Relaxed surfaces of HgSn11Se22 (P-1)

Miller indices refer to the conventional cell with roughly a = 10.2 Å, b = 13.9 Å, c = 9.2 Å, alpha = 47.4°, beta = 76.7°, gamma = 87.0°. A slab's termination, or an adsorbate's site, needn't be the most stable one. Unless it was free, the lattice is the bulk crystal's, which may come from another functional.

A (140) slab (5 Hg, 110 Se and 55 Sn atoms), relaxed in r2SCAN+rVV10:
170
Lattice="9.1309 0 0 0.147 42.4209 0 0 0 24.6437" pbc="T T F"
Se 0.854 40.489 7.034
Se 4.333 1.931 7.182
Se 4.287 5.779 7.157
Hg 7.096 28.756 7.179
Se 0.658 28.862 7.236
Se 0.667 1.898 7.281
Se 4.208 9.682 7.254
Se 4.049 13.502 7.314
Se 4.322 28.835 7.265
Se 4.272 36.52 7.28
Se 4.41 40.437 7.285
Se 0.628 5.781 7.363
Se 0.558 9.608 7.421
Se 4.027 17.319 7.441
Se 3.985 21.14 7.445
Se 4.104 24.898 7.424
Se 4.262 32.819 7.356
Se 0.561 32.825 7.531
Sn 2.363 3.865 7.649
Se 0.609 36.7 7.57
Sn 2.459 0.065 7.684
Sn 2.335 7.721 7.716
Se 0.384 17.316 7.7
Se 0.422 24.963 7.73
Se 0.42 13.462 7.757
Sn 2.351 30.95 7.801
Sn 2.504 38.47 7.768
Sn 2.197 11.555 7.913
Se 0.341 21.131 7.88
Sn 2.252 26.79 7.903
Sn 2.286 34.725 7.888
Sn 2.117 15.409 8.032
Sn 2.099 19.217 8.08
Sn 2.103 23.015 8.085
Hg 8.713 40.364 9.283
Se 6.741 3.785 9.594
Se 6.744 7.745 9.57
Se 6.713 11.547 9.583
Se 6.626 15.452 9.615
Se 6.557 19.243 9.647
Se 6.565 23.078 9.641
Se 6.648 30.798 9.639
Se 6.666 34.624 9.64
Se 6.656 38.5 9.64
Se 6.732 42.342 9.638
Se 6.602 26.894 9.655
Sn 4.939 5.775 9.773
Sn 4.781 1.937 9.906
Sn 4.842 9.652 9.874
Sn 4.745 13.472 9.897
Sn 4.745 28.877 10.006
Sn 4.788 32.74 10.012
Sn 4.765 36.531 10.049
Sn 4.792 40.454 9.994
Sn 4.701 17.306 10.052
Sn 4.698 21.147 10.076
Sn 4.704 24.985 10.068
Se 2.861 3.792 10.22
Se 2.924 7.731 10.267
Se 2.838 38.615 10.348
Se 2.906 42.377 10.272
Se 2.871 11.472 10.431
Se 2.859 30.818 10.392
Se 2.847 34.661 10.449
Se 2.817 15.391 10.545
Se 2.834 26.971 10.465
Se 2.809 19.218 10.6
Se 2.814 23.088 10.604
Se 8.987 17.313 11.888
Se 9.017 28.874 11.92
Se 9.017 32.728 11.906
Se 9.019 36.588 11.927
Se 8.91 1.825 12.049
Se 8.922 5.717 12.034
Se 9.003 9.612 11.988
Se 9.015 13.449 11.984
Se 9.01 21.157 11.964
Se 9.021 25.012 11.965
Se 9.033 40.432 11.999
Sn 7.03 3.709 12.336
Hg 2.489 5.735 12.322
Sn 7.08 7.76 12.308
Sn 7.128 11.525 12.252
Sn 7.132 15.414 12.261
Sn 7.104 19.236 12.322
Sn 7.119 23.087 12.311
Sn 7.128 26.945 12.322
Sn 7.137 30.803 12.333
Sn 7.152 34.654 12.321
Sn 7.125 38.476 12.383
Sn 7.128 42.365 12.392
Se 5.188 5.753 12.61
Se 5.199 9.644 12.595
Se 5.223 13.458 12.645
Se 5.106 1.857 12.655
Se 5.237 17.303 12.717
Se 5.239 21.162 12.738
Se 5.239 25.016 12.724
Se 5.235 28.878 12.679
Se 5.247 32.733 12.679
Se 5.242 40.441 12.66
Se 5.269 36.577 12.756
Se 2.311 30.802 14.04
Se 2.316 34.672 14.044
Se 2.308 38.499 14.099
Se 2.108 -0.003 14.213
Se 2.278 19.229 14.194
Se 2.292 26.919 14.178
Se 2.288 15.275 14.296
Se 2.266 23.072 14.252
Se 2.055 3.738 14.377
Se 2.118 7.677 14.423
Se 2.219 11.513 14.372
Sn 0.334 13.436 14.65
Sn 0.36 17.359 14.595
Sn 0.338 21.15 14.632
Sn 0.38 25.013 14.637
Sn 0.421 28.905 14.576
Sn 0.427 32.743 14.567
Sn 0.424 36.584 14.592
Sn 0.197 9.533 14.738
Sn 0.381 40.418 14.747
Sn 0.136 1.817 14.77
Sn 0.04 5.694 14.87
Se 7.368 7.684 15.049
Se 7.524 11.548 15.006
Se 7.601 15.39 15.003
Se 7.59 19.266 15.004
Se 7.608 23.092 15.005
Se 7.654 26.996 14.988
Se 7.691 30.812 15.003
Se 7.7 34.647 14.997
Se 7.63 38.438 15.028
Se 7.365 3.725 15.074
Se 7.544 42.343 15.061
Hg 5.543 13.526 15.361
Sn 3.022 30.875 16.558
Sn 3.027 34.673 16.563
Sn 3.009 38.482 16.612
Sn 2.873 27.1 16.741
Sn 2.929 42.335 16.731
Sn 2.839 19.165 16.756
Sn 2.775 22.94 16.843
Se 4.785 32.76 16.764
Sn 2.643 3.748 16.928
Sn 2.621 15.42 16.875
Se 4.704 28.927 16.913
Se 4.742 36.574 16.944
Se 4.705 40.428 16.886
Sn 2.615 7.604 16.995
Sn 2.519 11.404 16.96
Se 4.516 17.19 17.074
Se 4.564 21.065 17.113
Se 4.421 1.861 17.223
Se 1.021 28.992 17.219
Se 1.14 32.75 17.199
Se 1.098 36.572 17.203
Se 4.351 5.688 17.28
Se 0.863 21.071 17.288
Se 1.076 40.388 17.33
Se 0.77 1.787 17.39
Se 4.311 9.571 17.363
Se 0.715 13.453 17.359
Se 0.854 17.37 17.364
Se 4.467 25.028 17.407
Se 0.803 25.055 17.379
Se 0.691 5.69 17.487
Se 0.645 9.538 17.462
Hg 7.16 25.134 17.465
Se 4.272 13.401 17.61

A (111) slab (2 Hg, 44 Se and 22 Sn atoms), relaxed in r2SCAN+rVV10 with the first 24 atoms held:
68
Lattice="10.251 0 0 1.5586 11.9114 0 0 0 28.9837" pbc="T T F"
Sn 3.991 7.396 11.839
Se 10.777 11.792 12.109
Se 4.314 10.058 12.316
Sn 9.78 2.562 12.491
Se 6.427 6.856 12.825
Se 10.279 5.149 12.975
Se 2.042 1.834 13.332
Sn 6.775 9.519 13.32
Se 5.697 0.241 13.818
Sn 2.522 4.468 13.83
Se 9.269 8.837 14.174
Se 2.87 7.13 14.325
Sn 9.768 11.425 14.659
Se 4.983 3.929 14.834
Se 8.771 2.194 15.041
Sn 5.306 6.591 15.311
Se 2.076 10.754 15.426
Sn 1.135 1.443 15.844
Se 5.78 9.243 15.808
Se 7.797 6.018 16.233
Se 1.493 4.192 16.347
Sn 8.285 8.643 16.714
Se 3.589 0.952 16.852
Se 8.854 11.242 17.179
Sn 9.797 6.311 6.97
Se 10.499 8.883 7.235
Se 6.143 11.171 7.169
Se 5.894 3.881 7.746
Se 2.014 5.679 7.946
Sn 5.398 1.403 8.146
Se 7.899 0.953 8.615
Sn 2.423 8.309 8.608
Se 2.78 10.899 8.789
Se 4.958 7.808 9.233
Sn 7.975 3.557 9.381
Se 8.707 6.095 9.488
Hg 10.256 10.33 9.619
Sn 5.231 10.539 9.705
Se 10.609 2.844 9.893
Se 4.109 1.273 10.388
Sn 0.982 5.371 10.438
Se 7.706 9.81 10.683
Se 1.407 7.982 11.014
Se 3.502 4.782 11.308
Sn 6.634 0.599 11.385
Se 7.152 3.29 11.816
Sn 3.922 3.613 17.33
Se 10.85 7.924 17.45
Hg 9.242 3.686 17.507
Se 4.286 6.272 17.82
Sn 11.35 10.565 17.887
Se 6.457 3.094 18.206
Se 10.399 1.191 18.524
Se 3.606 9.766 18.757
Sn 6.77 5.809 18.88
Se 7.356 8.402 19.247
Sn 2.655 0.443 19.449
Se 9.231 5.106 19.853
Sn 9.947 7.642 19.893
Se 3.001 3.123 19.998
Se 6.708 11.74 20.239
Se 10.225 10.339 20.397
Sn 5.409 2.301 20.454
Sn 2.387 9.693 21.058
Se 5.528 5.65 21.236
Se 1.816 7.268 21.494
Se 3.335 11.8 21.984
Se 6.515 3.779 22.196

A (313) slab (5 Hg, 110 Se and 55 Sn atoms), relaxed in r2SCAN+rVV10:
170
Lattice="12.0129 0 0 -2.2802 33.0125 0 0 0 24.5424" pbc="T T F"
Hg 1.621 13.428 6.336
Se 5.184 28.827 7.125
Se 2.897 6.942 7.171
Se 7.875 1.118 7.334
Se 5.417 4.006 7.26
Se 0.512 9.987 7.313
Se -1.708 27.959 7.306
Se 7.939 31.036 7.31
Se 10.086 12.954 7.411
Se 7.669 15.894 7.385
Se 2.846 21.805 7.383
Se 0.602 24.923 7.414
Se 2.773 31.801 7.386
Se 2.563 1.73 7.507
Se 5.292 18.884 7.46
Se 2.462 16.599 7.645
Se 9.753 22.668 7.555
Se 7.403 25.736 7.601
Se 9.72 7.667 7.671
Sn 5.122 1.369 7.843
Sn 2.656 4.3 7.847
Se 0.086 4.666 7.776
Se 7.304 10.6 7.772
Se 4.869 13.603 7.768
Sn 7.727 28.301 7.825
Sn 5.303 31.498 7.803
Sn 0.253 7.26 7.913
Se 0.003 19.559 7.937
Sn 9.953 25.236 7.928
Sn 9.865 10.246 8.01
Sn 5.006 16.201 8.047
Sn 0.232 22.153 8.034
Sn 7.422 13.184 8.071
Sn 2.574 19.166 8.069
Hg 4.078 27.691 9.144
Se 6.26 7.088 9.497
Se 3.777 10.178 9.477
Se 8.6 4.053 9.625
Se 1.309 13.126 9.612
Se -1.069 16.008 9.604
Se 8.499 19.043 9.606
Se 6.095 21.963 9.615
Se 3.72 24.962 9.601
Se 1.335 28.006 9.608
Se -1.048 31.03 9.599
Se 10.893 1.031 9.657
Sn 3.594 7.489 9.784
Sn 5.976 4.423 9.884
Sn 1.12 10.469 9.919
Sn 8.243 16.342 9.95
Sn 8.252 1.399 10.005
Sn 10.638 13.357 10.043
Sn 1.044 25.308 10.028
Sn -1.361 28.345 10.039
Sn 8.337 31.393 10.01
Sn 5.849 19.31 10.056
Sn 3.428 22.233 10.079
Se 5.577 1.697 10.395
Se 3.296 4.635 10.36
Se 0.793 7.787 10.419
Se 7.957 28.681 10.397
Se 5.635 31.652 10.376
Se 10.441 10.673 10.529
Se -1.629 25.613 10.478
Se 7.984 13.635 10.586
Se 5.542 16.633 10.572
Se 3.159 19.587 10.597
Se 0.715 22.663 10.554
Se 2.018 16.064 11.817
Se 9.219 22.051 11.778
Se 6.838 25.055 11.829
Se 4.449 28.03 11.845
Se 2.051 31.032 11.835
Se 1.888 1.011 11.925
Se 9.211 7.021 11.945
Se 6.861 10.089 11.859
Se 4.445 13.124 11.857
Se -0.378 19.058 11.875
Se 11.507 3.962 11.954
Sn 6.571 7.384 12.196
Sn 4.183 10.453 12.169
Sn -0.623 16.373 12.236
Sn 8.965 19.419 12.235
Sn 8.862 4.349 12.346
Hg 1.71 5.867 12.271
Sn 1.749 13.395 12.28
Sn 6.576 22.373 12.271
Sn 4.187 25.327 12.307
Sn 1.763 28.372 12.306
Sn -0.61 31.351 12.262
Sn 11.25 1.28 12.373
Se 6.222 4.712 12.597
Se 3.926 7.771 12.589
Se 1.532 10.722 12.617
Se 8.571 1.644 12.683
Se -0.912 13.714 12.708
Se 8.704 16.716 12.697
Se 6.314 19.69 12.713
Se 1.518 25.687 12.667
Se -0.878 28.681 12.725
Se 8.707 31.622 12.686
Se 3.933 22.695 12.765
Se 9.993 25.158 13.946
Se 4.992 1.061 14.014
Se 0.425 22.082 13.988
Se 7.61 28.112 13.971
Se 5.169 31.11 13.957
Se 2.626 3.946 14.123
Se 9.856 10.036 14.147
Se 5.196 16.064 14.145
Se 2.768 19.133 14.064
Se 0.124 7.098 14.182
Se 7.518 13.094 14.167
Sn 7.18 10.334 14.537
Sn 4.816 13.353 14.532
Sn 2.5 16.4 14.503
Sn 0.096 19.438 14.514
Sn 9.724 22.512 14.463
Sn 7.304 25.435 14.486
Sn 2.514 31.389 14.499
Sn 2.3 1.264 14.624
Sn 4.91 28.404 14.593
Sn 9.457 7.31 14.658
Sn -0.174 4.244 14.758
Se 6.833 7.68 14.918
Se 4.54 10.702 14.885
Se 2.188 13.716 14.944
Se -0.195 16.739 14.934
Se 9.433 19.784 14.941
Se 7.058 22.783 14.927
Se 4.654 25.702 14.936
Se 2.209 28.737 14.938
Se -0.17 31.62 14.931
Se 9.172 4.645 15.045
Se 11.655 1.556 15.066
Hg 9.074 17.054 15.398
Sn 5.567 1.487 16.532
Sn 0.907 22.593 16.509
Sn -1.435 25.58 16.473
Sn 8.147 28.545 16.496
Sn 5.73 31.562 16.471
Sn 3.167 4.473 16.63
Sn 3.199 19.509 16.614
Se 1.137 25.187 16.605
Sn 0.764 7.433 16.695
Sn 10.31 10.364 16.699
Sn 7.85 13.248 16.739
Sn 5.425 16.445 16.717
Se 8.129 1.133 16.77
Se 3.334 7.067 16.766
Se 8.283 31.142 16.775
Se 5.712 4.066 16.872
Se 5.749 19.009 16.941
Se -1.322 28.146 16.897
Se 0.856 10.003 17.036
Se 3.4 22.078 16.988
Se 0.537 19.823 17.129
Se 7.861 25.861 17.082
Se 3.067 31.791 17.132
Se 2.908 1.746 17.23
Se 7.557 10.615 17.208
Se 10.38 12.945 17.157
Se 5.213 13.709 17.233
Se 2.847 16.786 17.237
Se 10.306 22.94 17.159
Se 5.483 28.852 17.157
Se 10.016 7.728 17.282
Se 0.523 4.791 17.372
Se 7.968 15.918 17.417
Hg -0.482 31.318 18.206

A (211) slab (3 Hg, 66 Se and 33 Sn atoms), relaxed in r2SCAN+rVV10 with the first 40 atoms held:
102
Lattice="10.251 0 0 1.6796 18.6717 0 0 0 29.5236" pbc="T T F"
Se 1.5 13.793 11.936
Sn 8.164 8.976 12.175
Se 4.862 3.903 12.352
Se 4.314 16.269 12.376
Sn 1.012 11.196 12.552
Se 7.676 6.379 12.791
Se 5.576 0.119 12.907
Sn 3.991 13.64 13.011
Se 8.65 2.399 13.239
Se 10.694 8.63 13.174
Sn 6.775 16.179 13.512
Se 1.372 4.754 13.63
Se 3.517 11.012 13.624
Sn 9.768 18.463 13.969
Se 4.15 7.277 14.126
Se 6.427 13.543 14.13
Sn 1.014 2.035 14.277
Se 7.221 9.782 14.582
Se 9.269 15.9 14.568
Sn 3.809 4.634 14.762
Hg 8.934 4.634 14.762
Se 2.076 18.158 14.941
Se 10.279 12.041 14.956
Sn 6.603 7.234 15.247
Se 3.468 1.992 15.398
Se 2.87 14.398 15.393
Sn 9.78 9.478 15.554
Se 6.246 4.515 15.893
Se 5.78 16.929 15.9
Sn 2.522 11.761 16.012
Se 7.174 0.639 16.35
Se 9.219 6.87 16.284
Sn 5.306 14.301 16.513
Se 2.042 9.15 16.617
Se 10.192 2.89 16.733
Sn 8.285 16.744 16.971
Se 4.983 11.672 17.148
Se 2.755 5.366 17.172
Sn 9.705 0.293 17.349
Se 7.797 14.148 17.587
Se 1.864 5.307 6.647
Se 4.499 8.143 7.233
Se 7.457 10.619 7.673
Se 0.365 0.972 8.119
Sn 1.299 3.295 8.09
Se 10.48 12.988 8.124
Sn 3.821 5.91 8.343
Hg 10.257 16.538 8.388
Se 3.229 15.292 8.494
Sn 6.585 8.454 8.784
Se 3.7 3.184 9.038
Se 6.109 17.772 8.971
Sn 9.558 10.815 9.206
Se 6.34 5.776 9.335
Sn 2.391 13.096 9.591
Se 7.13 1.739 9.706
Se 9.164 8.169 9.776
Se 10.2 4.202 10.136
Se 1.949 10.446 10.118
Sn 5.315 15.555 10.055
Sn 8.166 18.037 10.525
Sn 9.576 1.541 10.576
Se 2.71 6.592 10.626
Se 4.986 12.872 10.593
Se 5.623 9.164 11.121
Se 7.84 15.366 11.134
Sn 2.408 3.919 11.311
Se 10.726 17.701 11.496
Se 8.701 11.564 11.577
Sn 5.199 6.521 11.73
Se 1.866 1.336 11.793
Se 5.751 7.933 17.731
Sn 2.419 2.748 17.794
Se 10.847 16.376 17.946
Se 8.822 10.24 18.027
Sn 5.209 5.35 18.212
Se 1.994 0.105 18.402
Se 1.457 12.574 18.389
Se 4.907 2.677 18.897
Sn 8.292 7.728 18.947
Se 4.311 15.069 18.931
Sn 1.131 9.903 18.998
Se 7.668 5.067 19.388
Se 7.348 17.495 19.405
Sn 3.982 12.386 19.468
Se 8.704 1.1 19.748
Se 10.738 7.53 19.817
Sn 6.906 14.844 19.933
Se 1.278 3.493 20.189
Sn 9.99 17.126 20.317
Se 3.917 6.085 20.486
Se 3.188 10.168 20.553
Sn 1.033 0.815 20.74
Se 6.068 12.649 21.03
Hg 9.291 11.402 21.135
Sn 3.796 3.359 21.18
Sn 6.319 5.974 21.434
Se 7.252 8.297 21.405
Se 9.068 14.953 21.4
Se 1.84 17.321 21.85
Se 3.119 1.126 22.29
Se 5.754 3.962 22.877

A (-233) slab (5 Hg, 110 Se and 55 Sn atoms), relaxed in r2SCAN+rVV10:
170
Lattice="10.251 0 0 4.0713 38.8589 0 0 0 24.5033" pbc="T T F"
Hg 12.498 25.758 6.484
Se 2.794 7.435 7.115
Se 6.027 8.823 7.221
Se 5.679 33.423 7.158
Se 8.878 1.645 7.265
Se 4.238 3.908 7.305
Se 7.634 5.248 7.336
Se 4.542 12.41 7.344
Se 7.291 29.899 7.338
Se 4.22 37.017 7.252
Se 2.889 15.819 7.382
Se 11.597 19.301 7.376
Se 10.145 22.825 7.437
Se 8.743 26.379 7.429
Se 1.215 10.887 7.475
Se 3.907 28.547 7.481
Se 5.361 25.001 7.607
Se 11.13 35.59 7.555
Se 5.52 0.26 7.744
Se 9.797 14.361 7.732
Sn 5.192 6.279 7.766
Sn 3.61 9.94 7.791
Se 8.262 17.897 7.797
Se 6.768 21.445 7.781
Se 12.586 32.053 7.777
Sn 6.459 2.678 7.881
Sn 6.241 27.439 7.937
Sn 4.715 30.981 7.877
Sn 13.467 34.487 7.858
Sn 11.952 38.022 7.919
Sn 1.931 13.347 7.958
Sn 10.607 16.807 8.048
Sn 7.671 23.879 8.03
Sn 9.093 20.343 8.077
Hg 1.307 6.956 9.132
Se 7.435 36.297 9.433
Se 1.778 0.957 9.465
Se 8.955 32.648 9.539
Se 10.494 4.404 9.57
Se 9.01 7.969 9.583
Se 7.516 11.54 9.581
Se 6.006 15.056 9.593
Se 4.544 18.525 9.575
Se 2.999 22.136 9.599
Se 11.753 25.589 9.711
Se 10.352 29.085 9.665
Sn 6.509 33.776 9.772
Sn 4.968 37.332 9.826
Sn 12.287 19.588 9.937
Sn 7.93 30.175 9.936
Sn 9.484 1.867 9.982
Sn 8.016 5.454 9.988
Sn 6.498 9.039 10.009
Sn 5.066 12.575 9.998
Sn 3.526 16.061 10.018
Sn 10.76 23.098 10.075
Sn 9.274 26.634 10.069
Se 5.481 6.453 10.349
Se 6.962 3.003 10.427
Se 3.991 10.01 10.372
Se 5.408 31.167 10.398
Se 3.871 34.885 10.36
Se 12.637 38.242 10.438
Se 2.542 13.531 10.493
Se 6.785 27.711 10.488
Se 11.288 17.05 10.555
Se 9.767 20.61 10.587
Se 8.266 24.132 10.572
Se 4.826 0.104 11.741
Se 3.256 3.65 11.761
Se 1.736 7.132 11.836
Se 10.503 10.663 11.827
Se 9.024 14.198 11.84
Se 7.531 17.721 11.801
Se 4.496 24.812 11.845
Se 6.039 21.257 11.87
Se 11.753 31.786 11.918
Se 10.348 35.377 11.865
Se 2.972 28.286 11.992
Sn 2.325 1.139 12.135
Sn 7.893 36.497 12.13
Sn 8.025 11.7 12.246
Sn 5.075 18.742 12.207
Sn 3.554 22.338 12.226
Sn 0.76 4.595 12.277
Sn 9.489 8.191 12.296
Sn 6.539 15.233 12.258
Hg 4.192 32.896 12.252
Sn 9.318 32.896 12.252
Sn 12.239 25.794 12.368
Sn 10.742 29.295 12.373
Se 5.412 37.506 12.511
Se 8.525 5.676 12.634
Se 8.287 30.415 12.639
Se 6.883 34.006 12.586
Se 10.068 2.122 12.658
Se 7.033 9.212 12.703
Se 5.541 12.736 12.664
Se 4.061 16.27 12.676
Se 2.577 19.801 12.667
Se 11.308 23.283 12.742
Se 9.738 26.83 12.762
Se 6.298 2.802 13.931
Se 4.797 6.324 13.917
Se 3.276 9.883 13.948
Se 1.771 13.403 14.01
Se 11.85 38.081 14.016
Se 10.573 16.923 14.131
Se 7.602 23.931 14.076
Se 5.998 27.55 14.065
Se 4.513 30.907 14.144
Se 13.228 34.625 14.106
Se 9.083 20.48 14.155
Sn 5.29 0.299 14.434
Sn 3.805 3.835 14.428
Sn 11.039 10.872 14.486
Sn 9.498 14.359 14.506
Sn 8.066 17.894 14.494
Sn 6.548 21.479 14.516
Sn 5.08 25.067 14.521
Sn 2.278 7.345 14.566
Sn 10.705 35.617 14.567
Sn 3.417 28.46 14.677
Sn 12.126 32.016 14.731
Se 2.811 1.344 14.793
Se 8.284 36.707 14.838
Se 1.314 4.798 14.905
Se 10.02 8.408 14.928
Se 8.558 11.877 14.91
Se 7.048 15.394 14.923
Se 5.554 18.964 14.921
Se 4.07 22.529 14.933
Se 12.786 25.976 15.039
Se 9.68 33.145 14.964
Se 11.2 29.495 15.07
Hg 3.007 19.977 15.371
Sn 5.471 6.59 16.426
Sn 6.893 3.054 16.473
Sn 3.958 10.126 16.455
Sn 2.382 13.587 16.546
Sn 8.105 24.255 16.623
Sn 6.683 27.77 16.584
Sn 5.168 31.305 16.646
Sn 3.669 34.811 16.626
Sn 12.394 38.353 16.567
Se 7.797 5.488 16.723
Se 6.302 9.036 16.706
Sn 10.955 16.994 16.712
Sn 9.372 20.654 16.737
Se 6.049 33.739 16.727
Se 4.768 12.573 16.772
Se 9.045 26.674 16.759
Se 9.203 1.932 16.896
Se 7.505 30.203 16.948
Se 3.098 16.047 17.028
Se 4.478 37.245 17.023
Se 5.822 0.554 17.074
Se 4.419 4.109 17.066
Se 2.967 7.632 17.127
Se 1.424 11.115 17.121
Se 10.022 14.523 17.159
Se 6.93 21.686 17.167
Se 10.326 23.025 17.198
Se 5.686 25.289 17.238
Se 11.344 35.893 17.165
Se 8.537 18.111 17.282
Se 4.164 28.775 17.251
Se 12.956 32.369 17.345
Se 11.77 19.498 17.389
Hg 2.066 1.175 18.019

A (-121) slab (3 Hg, 66 Se and 33 Sn atoms), relaxed in r2SCAN+rVV10 with the first 43 atoms held:
102
Lattice="13.3985 0 0 5.0466 12.6693 0 0 0 30.7882" pbc="T T F"
Sn 11.811 1.107 11.888
Se 7.654 9.336 11.965
Se 10.949 3.654 12.365
Sn 6.774 11.846 12.391
Se 11.026 7.543 12.548
Se 0.853 1.728 12.832
Se 14.428 5.883 12.935
Sn 10.111 10.067 12.903
Se 9.236 12.63 13.249
Se 4.43 4.137 13.396
Sn 13.477 8.432 13.438
Se 12.572 10.944 13.739
Sn 3.578 6.789 13.792
Se 7.665 2.265 13.869
Se 15.967 9.247 14.264
Se 10.961 0.338 14.377
Sn 6.874 4.843 14.352
Hg 1.784 3.863 14.592
Sn 10.092 2.882 14.832
Se 6.004 7.387 14.808
Se 6.045 11.147 14.921
Se 9.301 5.46 15.316
Sn 13.388 0.936 15.393
Se 9.44 9.451 15.446
Sn 8.535 11.963 15.747
Se 12.535 3.588 15.788
Se 12.776 7.764 15.936
Se 2.538 1.843 16.25
Sn 11.901 10.328 16.281
Se 2.714 5.997 16.353
Se 5.939 0.182 16.637
Se 6.017 4.071 16.82
Sn 15.238 8.549 16.794
Se 14.359 11.059 17.22
Sn 5.155 6.618 17.297
Se 9.35 2.177 17.374
Sn 8.47 4.687 17.8
Se 4.293 9.164 17.773
Se 12.723 0.384 17.957
Se 7.596 7.239 18.24
Sn 11.808 2.908 18.312
Se 7.772 11.393 18.344
Se 10.932 5.472 18.657
Se 4.858 2.69 6.449
Se 7.884 0.419 7.281
Se 15.772 6.612 7.289
Se 16.341 11.609 7.516
Sn 3.881 4.707 7.689
Se 6.194 9.577 8.135
Sn 6.813 2.794 8.16
Se 6.21 5.51 8.48
Se 9.638 7.98 8.534
Sn 10.196 1.006 8.601
Se 9.31 3.546 8.647
Hg 12.69 11.134 8.956
Sn 5.017 11.725 9.073
Se 12.614 1.779 9.42
Se 12.561 5.326 9.449
Sn 8.318 10.016 9.529
Se 7.407 12.614 9.805
Se 2.909 3.863 9.949
Sn 15.052 6.33 9.971
Sn 11.654 7.579 10.015
Se 13.796 9.054 10.044
Se 10.486 11.252 10.461
Se 6.041 2.271 10.568
Se 9.332 0.386 10.996
Sn 5.224 4.959 10.957
Se 4.289 7.387 11.249
Sn 8.515 3.013 11.426
Se 17.641 11.144 11.503
Se 7.708 5.552 11.818
Se 11.049 9.614 18.733
Sn 1.772 1.256 18.795
Se 14.301 3.785 19.083
Sn 10.28 12.187 19.171
Se 14.405 7.725 19.255
Se 4.305 2.047 19.562
Sn 13.497 10.237 19.633
Se 4.382 5.827 19.869
Se 7.721 0.167 20.103
Se 7.741 3.943 20.287
Sn 3.427 8.324 20.363
Sn 6.932 6.472 20.637
Se 15.964 10.925 20.705
Hg 7.011 10.642 20.846
Se 11.113 2.313 20.863
Sn 10.327 4.864 21.129
Se 1.116 0.598 21.345
Sn 13.721 3.318 21.636
Se 5.764 8.636 21.744
Se 9.458 11.521 21.768
Se 12.439 9.487 22.019
Sn 3.708 1.52 22.066
Se 9.004 6.844 22.145
Se 12.501 5.429 22.448
Sn 11.996 12.264 22.579
Se 15.942 7.79 22.926
Sn 14.805 10.011 22.856
Se 2.574 3.645 22.965
Se 5.888 1.826 23.441
Se 14.111 12.074 24.167

A (-121) slab (4 Hg, 88 Se and 44 Sn atoms), relaxed in r2SCAN+rVV10 with the first 44 atoms held:
136
Lattice="13.3985 0 0 5.0466 12.6693 0 0 0 36.1965" pbc="T T F"
Hg 1.784 3.863 14.592
Sn 10.092 2.882 14.832
Se 6.004 7.387 14.808
Se 6.045 11.147 14.921
Se 9.301 5.46 15.316
Sn 13.388 0.936 15.393
Se 9.44 9.451 15.446
Sn 8.535 11.963 15.747
Se 12.535 3.588 15.788
Se 12.776 7.764 15.936
Se 2.538 1.843 16.25
Sn 11.901 10.328 16.281
Se 2.714 5.997 16.353
Se 5.939 0.182 16.637
Se 6.017 4.071 16.82
Sn 15.238 8.549 16.794
Se 14.359 11.059 17.22
Sn 5.155 6.618 17.297
Se 9.35 2.177 17.374
Sn 8.47 4.687 17.8
Se 4.293 9.164 17.773
Se 12.723 0.384 17.957
Se 7.596 7.239 18.24
Sn 11.808 2.908 18.312
Se 7.772 11.393 18.344
Se 10.932 5.472 18.657
Sn 1.775 1.273 18.846
Se 11.173 9.648 18.805
Se 14.268 3.785 19.147
Sn 10.321 12.3 19.2
Se 14.408 7.776 19.277
Se 4.265 2.088 19.672
Se 4.306 5.849 19.785
Sn 13.617 10.354 19.761
Hg 8.526 9.373 20.001
Se 7.701 0.228 20.217
Sn 3.436 8.392 20.241
Se 7.742 3.989 20.329
Se 16.044 10.971 20.724
Sn 6.732 6.446 20.801
Se 11.137 2.292 20.854
Sn 10.232 4.804 21.156
Se 5.88 9.098 21.197
Se 1.074 0.605 21.345
Se 4.847 2.583 6.469
Se 15.688 6.435 7.195
Se 7.859 0.365 7.293
Se 16.277 11.51 7.576
Sn 3.857 4.602 7.682
Sn 6.793 2.726 8.184
Se 6.106 9.457 8.223
Se 6.178 5.447 8.461
Se 9.563 7.907 8.535
Sn 10.15 0.922 8.655
Se 9.281 3.469 8.702
Hg 12.612 11.061 8.925
Sn 4.951 11.625 9.125
Se 12.56 1.676 9.483
Se 12.492 5.241 9.495
Sn 8.24 9.889 9.602
Se 7.346 12.522 9.813
Sn 14.989 6.25 9.882
Se 13.716 8.971 9.932
Se 2.906 3.813 9.968
Sn 11.573 7.507 10.032
Se 10.405 11.232 10.426
Se 6.009 2.225 10.595
Se 9.273 0.304 11.044
Sn 5.219 4.938 10.954
Se 4.312 7.376 11.221
Sn 8.472 2.933 11.471
Se 17.611 11.061 11.574
Se 7.713 5.493 11.808
Sn 11.764 0.989 11.963
Se 7.641 9.295 12.081
Se 10.935 3.561 12.347
Sn 6.749 11.836 12.405
Se 10.873 7.542 12.526
Se 0.805 1.686 12.826
Se 14.534 5.776 12.898
Sn 10.158 10.12 12.883
Se 9.193 12.658 13.277
Se 4.478 4.162 13.414
Sn 13.522 8.368 13.385
Sn 3.556 6.808 13.721
Se 12.558 10.975 13.73
Se 7.645 2.239 13.933
Se 16.049 9.255 14.317
Se 10.94 0.306 14.446
Sn 6.882 4.862 14.372
Sn 13.574 3.141 21.673
Se 9.286 7.364 21.677
Se 9.503 11.496 21.804
Se 12.712 5.658 22.147
Sn 3.566 1.351 22.213
Se 12.791 9.634 22.278
Se 2.637 3.854 22.643
Sn 11.944 12.175 22.731
Se 16.118 7.722 22.813
Sn 15.249 10.244 23.195
Se 5.989 1.972 23.371
Se 6.071 5.927 23.41
Se 9.373 0.212 23.632
Sn 5.159 8.451 23.735
Se 9.44 4.222 23.788
Se 17.738 11.062 24.018
Se 12.731 2.403 24.146
Sn 8.522 6.768 24.213
Se 7.68 9.304 24.502
Sn 11.955 4.959 24.622
Se 2.691 0.509 24.683
Sn 1.778 3.02 25.048
Se 11.068 7.512 25.005
Se 11.204 11.322 25.304
Se 14.436 5.619 25.564
Se 14.563 9.558 25.711
Sn 5.084 1.079 25.851
Sn 13.744 12.092 26.024
Hg 8.624 3.452 26.211
Se 4.229 3.692 26.176
Se 4.486 7.918 26.307
Sn 17.133 10.507 26.503
Se 7.853 6.113 26.77
Sn 7.069 8.864 27.036
Se 7.43 1.476 27.226
Se 11.106 4.305 27.199
Se 14.094 2.257 27.44
Sn 10.426 6.982 27.488
Se 15.827 12.497 27.511
Se 5.914 11.018 27.832
Sn 13.649 5.007 28.013
Sn 3.052 2.773 28.307
Se 4.213 0.561 28.407
Se 9.299 9.118 28.396
Se 12.586 7.221 28.91
Se 2.331 4.811 29.639
